Relaxed structures: P21/m ZrTe3(001) on Fm-3m Cu(110)

3 cells of ZrTe3(001) on 8 of Cu(110), with [1-10] along [001]; the film is strained by +3.8% and −1.5% in the plane and −0.9% along its normal. The learned potential PET-MAD placed the film on the substrate, for up to three pairs of terminations. DFT then relaxed up to 6 Å on each side of the interface, with the rest of the substrate held and the rest of the film rigid, and the same atoms of each slab alone.

The interface (80 Cu, 36 Te and 12 Zr atoms), relaxed in r2SCAN+rVV10:
128
Lattice="0 7.1388 0 -10.0957 0 0 0 0 43.2" pbc="T T F"
Cu -8.83 1.783 6.577
Cu -6.306 1.783 6.577
Cu -3.782 1.783 6.577
Cu -1.258 1.783 6.577
Cu -8.83 5.352 6.577
Cu -6.306 5.352 6.577
Cu -3.782 5.352 6.577
Cu -1.258 5.352 6.577
Cu -10.092 3.568 7.712
Cu -7.568 3.568 7.712
Cu -5.044 3.568 7.712
Cu -2.52 3.568 7.712
Cu -10.092 7.137 7.712
Cu -7.568 7.137 7.712
Cu -5.044 7.137 7.712
Cu -2.52 7.137 7.712
Cu -8.829 1.785 9.009
Cu -6.305 1.785 9.009
Cu -3.781 1.785 9.009
Cu -1.257 1.785 9.009
Cu -8.829 5.354 9.009
Cu -6.305 5.354 9.009
Cu -3.781 5.354 9.009
Cu -1.257 5.354 9.009
Cu -10.094 0 10.244
Cu -7.57 0 10.244
Cu -5.046 0 10.244
Cu -2.523 0 10.244
Cu -10.094 3.569 10.244
Cu -7.57 3.569 10.244
Cu -5.046 3.569 10.244
Cu -2.523 3.569 10.244
Cu -8.834 1.785 11.482
Cu -6.31 1.785 11.482
Cu -3.786 1.785 11.482
Cu -1.262 1.785 11.482
Cu -8.834 5.354 11.482
Cu -6.31 5.354 11.482
Cu -3.786 5.354 11.482
Cu -1.262 5.354 11.482
Cu -7.576 0.001 12.748
Cu -7.575 3.568 12.749
Cu -2.525 3.572 12.745
Cu -2.53 7.136 12.744
Cu 0 0 12.758
Cu -5.054 3.57 12.757
Cu -0.005 3.57 12.754
Cu -5.049 7.138 12.755
Cu -8.84 1.783 14.007
Cu -6.318 1.788 14.007
Cu -3.791 1.788 13.996
Cu -1.271 1.782 13.998
Cu -6.318 5.348 14.004
Cu -8.84 5.36 14.005
Cu -3.795 5.356 14.01
Cu -1.267 5.353 14.009
Cu -5.064 0.001 15.277
Cu -0.012 0.001 15.304
Cu -7.59 3.581 15.272
Cu -5.058 3.569 15.302
Cu -2.537 3.583 15.261
Cu -0.006 3.569 15.276
Cu -7.575 7.129 15.269
Cu -2.532 7.126 15.259
Cu -8.838 1.759 16.519
Cu -6.334 1.813 16.52
Cu -3.795 1.768 16.488
Cu -1.279 1.803 16.491
Cu -6.292 5.341 16.527
Cu -8.881 5.367 16.526
Cu -3.825 5.356 16.54
Cu -1.253 5.352 16.539
Cu -5.075 0.037 17.747
Cu -2.556 0.011 17.677
Cu -0.005 3.537 17.748
Cu -7.579 3.591 17.695
Cu -2.524 3.559 17.68
Cu -7.597 7.117 17.689
Cu -0.045 0.048 17.828
Cu -5.036 3.522 17.827
Te -5.055 1.758 19.936
Te -0.081 1.799 19.936
Te -3.387 4.148 20.018
Te -8.472 4.16 20.029
Te -6.764 6.538 20.033
Te -1.748 6.548 20.023
Zr -5.934 4.13 21.629
Zr -9.3 6.569 21.632
Zr -2.569 1.78 21.652
Te -7.62 1.777 22.784
Te -0.887 4.159 22.777
Te -4.257 6.532 22.777
Te -0.876 0.593 23.771
Te -4.261 2.971 23.77
Te -7.616 5.35 23.751
Zr -5.934 0.589 24.937
Zr -9.299 2.969 24.937
Zr -2.569 5.348 24.937
Te -3.442 0.549 26.558
Te -8.4 0.669 26.649
Te -6.807 2.929 26.558
Te -1.67 3.049 26.649
Te -0.077 5.309 26.558
Te -5.035 5.429 26.649
Te -0.897 0.599 29.912
Te -4.262 2.979 29.912
Te -7.627 5.358 29.912
Te -5.828 0.707 30.013
Te -9.194 3.086 30.013
Te -2.463 5.466 30.013
Zr -3.342 0.672 31.632
Zr -6.708 3.052 31.632
Zr -10.073 5.432 31.632
Te -8.4 0.673 32.789
Te -1.67 3.053 32.789
Te -5.035 5.432 32.789
Te -5.021 1.873 33.791
Te -8.387 4.253 33.791
Te -1.656 6.633 33.791
Zr -10.077 1.866 34.966
Zr -3.346 4.246 34.966
Zr -6.711 6.626 34.966
Te -7.579 1.835 36.571
Te -0.848 4.215 36.571
Te -4.213 6.595 36.571
Te -2.443 1.948 36.657
Te -5.808 4.328 36.657
Te -9.173 6.707 36.657

The strained slab of P21/m ZrTe3(001) alone (36 Te and 12 Zr atoms), relaxed in r2SCAN+rVV10:
48
Lattice="0 7.1388 0 -10.0957 0 0 0 0 30.24" pbc="T T F"
Te -5.043 1.848 6.748
Te -8.408 4.227 6.748
Te -1.677 6.607 6.748
Te -0.106 1.715 6.757
Te -3.471 4.095 6.758
Te -6.837 6.475 6.758
Zr -9.306 6.54 8.45
Zr -2.576 1.781 8.45
Zr -5.941 4.16 8.45
Te -7.626 1.778 9.594
Te -0.896 4.158 9.594
Te -4.261 6.538 9.594
Te -0.892 0.593 10.593
Te -4.257 2.972 10.594
Te -7.622 5.352 10.593
Zr -5.94 0.591 11.752
Zr -9.305 2.97 11.752
Zr -2.575 5.35 11.752
Te -3.448 0.551 13.373
Te -6.814 2.931 13.373
Te -0.083 5.31 13.373
Te -8.406 0.671 13.464
Te -1.676 3.051 13.464
Te -5.041 5.43 13.464
Te -0.903 0.601 16.727
Te -4.268 2.98 16.727
Te -7.633 5.36 16.727
Te -5.835 0.708 16.828
Te -9.2 3.088 16.828
Te -2.469 5.467 16.828
Zr -3.349 0.674 18.447
Zr -6.714 3.054 18.447
Zr -10.079 5.433 18.447
Te -8.406 0.675 19.604
Te -1.676 3.054 19.604
Te -5.041 5.434 19.604
Te -5.028 1.875 20.606
Te -8.393 4.255 20.606
Te -1.662 6.634 20.606
Zr -10.083 1.868 21.78
Zr -3.352 4.248 21.78
Zr -6.718 6.627 21.78
Te -7.585 1.837 23.386
Te -0.854 4.217 23.386
Te -4.22 6.596 23.386
Te -2.449 1.95 23.472
Te -5.814 4.329 23.472
Te -9.18 6.709 23.472
